Relaxed structures: amorphous Si42Sr29Y29 oxynitride with 32% N

A learned potential made each cell by melting and quenching, and set its density. DFT then relaxed only the atoms.

A cell of the glass (N14O31Si14Sr9Y10), relaxed in r2SCAN:
78
Lattice="10.4281 0 0 0 10.4281 0 0 0 10.4281" pbc="T T T"
O 3.82 8.683 0.136
N 1.291 7.387 0.432
N 8.403 7.848 0.537
O 0.216 2.385 0.662
Y 8.448 5.605 0.754
Si 4.8 2.603 1.085
Si 2.563 8.19 1.134
O 4.233 1.074 1.23
O 3.374 3.445 1.195
Sr 10.27 9.622 1.244
O 6.029 8.027 1.773
Y 2.057 1.57 1.915
Si 7.631 8.318 2.031
Sr 1.784 5.251 2.105
N 2.207 9.633 2.054
O 3.316 7.217 2.231
O 7.867 9.94 2.156
Y 4.535 9.622 2.326
O 5.773 2.787 2.439
Sr 8.957 2.818 2.542
O 7.451 5.036 2.635
O 9.951 5.279 3.003
O 0.027 0.745 3.413
N 8.189 7.498 3.468
Si 8.514 5.804 3.637
Sr 5.037 6.197 3.582
N 1.83 2.707 3.92
Si 5.988 2.131 3.95
N 5.05 0.708 4.07
O 7.578 1.805 4.187
Sr 1.891 8.366 4.442
Si 0.752 1.605 4.626
O 4.391 8.663 4.555
Sr 8.555 9.951 4.612
O 2.555 6.101 4.801
O 8.428 5.023 5.101
N 5.656 3.168 5.245
Si 5.04 9.944 5.289
Sr 0.642 4.779 5.425
Y 3.498 2.141 5.622
O 9.976 2.233 5.6
O 1.605 0.719 5.73
O 10.353 7.02 5.918
O 5.355 5.794 5.968
Y 7.875 2.985 6.141
O 6.526 9.495 6.054
Sr 7.491 6.818 6.545
Si 5.294 4.244 6.557
O 9.835 9.421 6.731
N 4.506 0.257 6.754
Y 3.294 6.323 6.894
N 3.681 3.912 7.004
Si 0.223 8.047 7.111
O 1.852 8.386 7.144
Si 6.083 0.021 7.418
O 7.285 1.138 7.541
Y 0.28 0.815 7.657
N 6.635 4.131 7.68
O 4.531 7.636 8.099
O 10.381 2.875 8.417
O 1.846 5.788 8.512
O 7.472 8.126 8.484
Y 3.344 9.527 8.488
N 10.089 7.49 8.669
O 2.014 0.787 8.83
O 5.798 10.071 8.994
Sr 2.616 3.344 9.12
Si 6.665 3.974 9.391
Si 8.786 8.411 9.37
O 9.104 10.061 9.493
Si 0.764 6.405 9.575
Y 7.308 1.1 9.814
Y 5.758 7.639 9.825
Si 9.954 3.396 9.901
N 5.601 2.794 10.047
O 6.522 5.498 10.043
N 8.219 3.32 10.103
N 0.04 4.987 10.295

A cell of the glass (N15O31Si15Sr10Y9), relaxed in r2SCAN:
80
Lattice="10.5238 0 0 0 10.5238 0 0 0 10.5238" pbc="T T T"
N 9.27 4.36 0.154
O 9.374 0.221 0.331
Si 8.165 9.582 0.312
O 5.072 0.461 0.413
O 8.778 8.095 0.473
Si 2.375 2.136 0.571
N 0.746 2.609 0.564
Sr 0.754 8.725 0.71
N 2.404 0.435 0.754
O 6.209 5.37 0.843
O 6.959 2.052 1.141
Y 8.488 5.971 1.394
Si 6.205 0.683 1.639
Y 9.169 2.067 1.587
Sr 5.202 7.594 1.606
N 7.145 9.838 1.661
O 3.164 2.762 1.858
O 0.073 6.592 1.883
Sr 1.53 4.574 2.536
Sr 5.379 3.843 2.646
O 3.669 5.733 2.732
Y 3.199 0.79 3.044
O 5.424 1.023 3.021
O 0.345 9.004 3.152
Si 0.144 7.366 3.328
O 3.513 8.336 3.365
O 8.922 1.099 3.494
N 8.045 4.816 3.46
N 6.686 7.526 3.612
Y 8.234 9.363 3.734
Si 3.124 6.788 3.858
N 1.47 6.692 4.108
N 9.265 7.281 4.247
Si 7.772 6.425 4.303
N 1.44 1.12 4.371
O 3.691 2.576 4.701
O 6.256 3.322 4.951
Si 7.675 4.156 5.034
Y 1.614 9.413 5.028
Y 5.191 8.461 5.086
O 3.832 10.29 5.125
Y 9.915 1.531 5.329
Si 2.218 2.277 5.331
O 3.916 6.575 5.272
Y 5.519 1.229 5.352
O 6.882 10.003 5.411
N 1.133 3.607 5.594
N 7.437 5.687 5.858
Sr 0.07 5.95 5.945
O 8.653 3.25 5.981
Sr 4.987 4.799 6.474
N 10.288 10.143 6.553
O 1.344 7.949 6.678
N 2.281 1.965 7.121
O 5.302 8.133 7.206
Si 1.434 3.5 7.266
O 4.982 1.93 7.472
Si 0.082 8.713 7.455
O 9.422 7.566 7.59
O 2.632 4.64 7.771
Y 7.287 8.267 7.861
Sr 8.496 4.903 8.136
Si 3.558 1.704 8.2
Sr 3.226 7.839 8.239
N 0.202 3.57 8.396
O 3.554 0.168 8.817
Sr 0.397 0.85 8.92
O 6.323 4.06 8.886
O 0.776 9.025 8.905
O 6.734 6.592 9.159
Sr 6.618 1.7 9.252
Si 2.98 4.446 9.383
O 7.441 9.839 9.369
N 3.233 2.741 9.614
O 4.236 5.495 9.576
Si 5.924 5.34 9.778
Si 0.25 3.918 10.089
O 1.688 4.949 10.253
Si 3.67 10.258 10.424
O 3.656 8.665 10.503

A cell of the glass (N14O30Si13Sr10Y10), relaxed in r2SCAN:
77
Lattice="10.4115 0 0 0 10.4115 0 0 0 10.4115" pbc="T T T"
Si 2.341 6.588 0.361
Y 5.095 9.15 0.371
O 3.557 1.999 0.48
N 8.943 4.693 0.68
Sr 8.978 7.263 0.772
Sr 1.515 3.17 0.91
Sr 5.919 2.372 0.976
N 1.247 7.719 1.109
O 2.514 5.298 1.301
Y 9.268 0.435 1.406
O 3.257 9.521 1.403
O 0.817 10.278 1.85
O 5.905 0.192 2.05
Si 1.857 9.016 2.119
O 9.55 2.412 2.202
Si 8.824 3.931 2.182
Sr 5.003 5.901 2.185
O 6.227 8.086 2.158
O 7.238 3.748 2.595
O 8.291 9.658 2.9
Si 6.651 9.452 2.961
O 2.032 2.912 3.2
Sr 3.767 0.651 3.31
O 9.707 4.622 3.38
Sr 1.17 6.262 3.497
O 4.639 3.009 3.646
N 2.143 8.677 3.765
O 3.359 5.256 3.873
Si 3.188 3.658 4.105
O 6.251 6.05 4.383
Y 0.216 2.728 4.494
O 6.286 9.714 4.527
Y 6.507 3.734 4.774
O 0.07 0.672 5.346
O 8.475 7.773 5.321
Y 8.425 10.175 5.425
Si 7.236 6.672 5.549
Sr 3.985 6.745 5.595
N 2.577 3.344 5.665
Y 1.715 9.609 5.72
N 8.073 2.463 5.826
N 3.403 0.609 5.966
O 1.291 6.317 6.046
N 7.968 5.315 6.28
Si 3.568 2.193 6.478
O 10.322 3.785 6.452
O 6.212 7.36 6.622
N 5.186 2.96 6.68
Si 8.683 3.831 6.691
Y 9.912 6.996 6.926
Sr 5.287 9.612 6.962
O 0.356 8.954 7.375
Y 1.735 4.635 7.501
N 7.878 10.332 7.594
O 3.486 8.134 7.683
N 4.073 5.417 7.84
Sr 10.407 1.504 7.878
Y 6.905 2.007 7.997
Si 4.56 3.799 8.085
N 3.193 2.671 8.23
N 8.44 3.546 8.385
Sr 6.693 5.99 8.578
Si 3.468 6.811 8.667
O 9.264 6.09 8.904
O 4.735 0.453 9.143
N 1.815 6.532 9.105
O 1.952 0.563 9.223
O 0.462 3.818 9.23
Si 7.993 9.842 9.202
O 5.662 3.66 9.28
Si 3.375 1.376 9.407
Y 1.265 8.911 9.361
Si 9.388 4.502 9.465
O 7.064 8.55 9.648
O 9.5 9.496 9.889
O 7.642 0.808 10.117
N 4.036 7.118 10.294

A cell of the glass (N15O31Si15Sr10Y9), relaxed in r2SCAN:
80
Lattice="10.5238 0 0 0 10.5238 0 0 0 10.5238" pbc="T T T"
N 4.21 1.627 0.011
O 4.239 4.391 0.138
O 1.978 3.029 0.237
N 6.595 10.453 0.246
Si 2.885 8.282 0.429
N 9.361 3.395 0.622
Si 7.773 4.004 0.559
N 6.745 2.652 0.831
Y 8.659 1.209 0.96
N 4.429 8.699 1.05
N 10.402 10.322 1
Sr 0.827 5.209 1.09
O 9.186 6.943 1.149
Y 2.246 0.991 1.247
O 1.879 7.643 1.577
O 7.506 4.994 1.998
Si 8.287 6.444 2.409
Sr 5.187 3.468 2.545
Y 0.305 8.932 2.749
Sr 6.338 9.757 2.776
O 7.22 7.486 3.016
O 1.875 10.375 3.026
O 8.261 1.019 3.128
O 2.983 2.457 3.115
Sr 3.904 7.2 3.125
O 2.526 5.155 3.165
O 9.368 6.042 3.636
Sr 8.766 3.465 3.675
O 5.115 1.094 3.776
Si 2.415 3.725 3.96
N 0.754 3.552 4.228
O 1.485 7.92 4.459
O 9.214 9.5 4.508
Y 3.062 0.617 4.569
Si 8.588 0.505 4.682
O 6.556 3.043 4.925
Y 0.812 5.795 4.926
O 5.223 6.128 4.903
O 3.811 9.03 4.974
Si 5.908 1.574 5.121
N 7.041 0.358 5.545
N 9.623 1.554 5.501
N 3.385 4.06 5.475
Sr 7.619 7.331 5.524
Si 0.375 2.659 5.672
Si 2.597 8.188 5.66
Si 4.185 5.578 6.015
N 1.865 1.865 6.19
O 4.6 1.672 6.279
N 2.855 6.641 6.316
N 10.35 4.054 6.634
Si 3.214 2.83 6.684
O 10.424 6.825 6.652
O 1.953 9.066 6.89
Sr 10.15 9.757 6.888
Sr 6.906 3.703 7.396
O 5.037 5.325 7.418
Si 9.86 5.448 7.402
O 8.263 5.746 7.473
O 8.009 8.694 7.697
Y 6.658 10.297 7.769
Sr 3.069 0.329 8.309
N 3.164 3.096 8.328
Y 1.572 7.284 8.293
O 6.463 1.74 8.785
O 4.971 9.423 8.823
O 0.279 0.526 8.904
Sr 0.398 2.936 8.939
O 0.004 5.639 8.919
O 10.378 8.475 9.26
Y 8.488 7.185 9.412
Y 5.108 5.961 9.514
O 3.081 7.004 9.848
O 7.228 4.998 9.873
Si 3.472 3.095 10
Si 0.448 9.836 10.015
O 6.445 7.709 10.081
N 2.139 9.579 10.159
Si 5.575 9.105 10.347
Si 5.923 1.522 10.364

A cell of the glass (N15O32Si14Sr10Y11), relaxed in r2SCAN:
82
Lattice="10.6204 0 0 0 10.6204 0 0 0 10.6204" pbc="T T T"
Y 2.392 5.294 0.176
N 7.591 9.187 0.596
O 2.281 0.069 1.039
N 3.438 3.318 1.124
O 0.68 2.147 1.168
N 9.002 4.217 1.347
N 5.347 8.352 1.27
O 5.643 0.563 1.359
Si 10.105 5.499 1.399
O 2.837 7.283 1.374
N 10.22 10.28 1.536
N 5.03 5.613 1.637
Si 6.344 9.77 1.625
Si 0.937 0.626 1.82
Si 4.373 7.107 1.92
O 6.151 3.334 2.114
Si 4.631 4.049 2.068
O 0.855 5.078 2.219
O 9.319 6.713 2.227
Y 7.314 5.326 2.261
Sr 8.773 1.872 2.389
Y 9.168 8.935 2.845
Y 1.869 3.33 3.122
Sr 2.49 9.144 3.153
O 6.969 9.871 3.161
N 1.35 0.992 3.495
O 4.294 7.389 3.537
Sr 5.252 1.569 3.633
O 4.032 3.906 3.632
O 0.385 8.295 4.221
O 9.558 0.124 4.33
O 4.196 10.261 4.411
Sr 10.257 5.905 4.5
N 7.565 5.008 4.624
Y 5.677 8.782 4.688
O 7.814 7.731 4.814
Si 0.373 0.715 4.896
O 1.731 4.756 4.878
Y 3.621 5.8 5.017
Si 7.213 6.382 5.554
O 2.551 7.752 5.697
N 0.269 2.122 5.837
Si 1.031 8.306 5.766
O 5.618 6.792 5.923
Sr 8.888 9.427 6.225
N 0.92 10.032 6.246
N 5.619 2.223 6.346
Sr 3.634 0.328 6.61
Y 7.625 3.804 6.598
O 10.613 7.351 6.581
N 6.276 9.993 6.564
N 8.244 1.55 6.694
O 4.055 4.528 6.806
Si 6.683 1.026 6.965
O 7.74 6.083 7.098
Si 9.823 1.987 7.169
Sr 1.6 3.93 7.179
Si 4.834 3.257 7.47
O 9.595 3.57 7.773
Si 0.869 10.372 8.047
Si 6.525 9.592 8.242
O 6.062 3.978 8.332
O 3.829 2.405 8.405
Y 5.423 6.249 8.356
N 10.512 1.098 8.462
O 8.09 9.155 8.453
O 2.392 0.015 8.598
O 6.431 0.632 8.629
Sr 9.417 7.021 8.742
O 0.288 9.11 8.903
N 5.535 8.549 9.086
O 3.492 6.301 9.25
O 1.478 3.657 9.577
Sr 3.016 8.71 9.999
Y 9.984 3.222 10.108
Y 9.23 10.377 10.093
Y 2.519 1.877 10.211
O 6.966 6.582 10.159
Sr 6.178 2.325 10.404
O 0.043 5.851 10.517
Si 6.454 8.079 10.514
O 8.488 1.719 10.619

A cell of the glass (N14O31Si14Sr9Y10), relaxed in r2SCAN:
78
Lattice="10.4281 0 0 0 10.4281 0 0 0 10.4281" pbc="T T T"
Y 7.198 1.944 0.089
O 9.619 7.676 0.073
O 1.97 0.967 0.175
O 3.221 7.17 0.275
O 9.08 3.144 0.708
Y 2.661 5.055 0.693
Si 8.908 8.969 0.769
Y 5.306 7.33 1.132
Sr 4.094 1.406 1.32
O 10.075 9.941 1.371
Sr 9.134 5.609 1.677
O 6.052 3.218 1.795
O 6.85 0.719 1.912
Sr 0.544 1.845 1.851
O 4.326 5.435 2.05
N 7.794 8.491 1.95
O 6.706 5.817 2.215
O 2.851 3.22 2.32
O 1.036 4.949 2.399
Si 5.648 4.609 2.591
N 5.151 9.047 2.597
Si 6.758 9.658 2.591
O 2.671 10.283 2.811
Si 1.889 3.996 3.44
Si 4.033 9.94 3.574
O 9.239 1.909 3.679
Y 7.043 2.118 3.738
Sr 9.834 9.725 3.823
O 4.831 0.98 3.926
O 8.905 5.659 4.015
N 5.663 4.095 4.242
O 7.257 9.882 4.169
Sr 7.098 7.197 4.296
N 1.327 2.696 4.414
O 2.717 4.848 4.57
Y 3 7.014 4.874
Si 10.188 2.339 4.991
O 3.865 9.154 5.008
O 1.006 8.411 5.1
Y 3.877 2.667 5.156
Si 8.993 5.217 5.565
O 5.029 6.49 5.588
O 10.286 0.84 5.763
Si 5.712 4.989 5.762
O 7.059 1.769 5.918
N 9.507 3.599 5.928
Y 5.995 10.36 6.026
N 7.346 5.323 6.252
N 9.927 6.367 6.425
Si 0.659 7.563 6.51
Y 2.176 10.071 6.589
N 4.075 0.963 6.687
N 4.873 3.969 6.877
N 2.206 6.972 6.905
Sr 1.231 4.561 7.103
Y 7.558 3.341 7.348
N 7.439 9.332 7.454
O 0.26 8.809 7.578
Y 9.402 0.198 7.674
O 1.181 1.087 8.095
Sr 8.454 6.95 8.334
Sr 4.178 7.117 8.278
Si 4.243 0.693 8.375
Si 4.615 3.611 8.549
O 3.32 9.722 8.539
O 8.893 2.088 8.832
O 9.044 4.661 8.937
N 3.6 2.236 9.018
Si 6.764 9.494 9.006
N 5.736 0.424 9.203
O 6.122 3.322 9.161
Si 1.884 1.944 9.306
O 3.903 4.871 9.29
N 0.994 3.382 9.631
Si 9.712 3.364 9.624
O 6.202 8.039 9.588
O 8.136 9.904 9.983
Sr 1.597 9.003 10.317
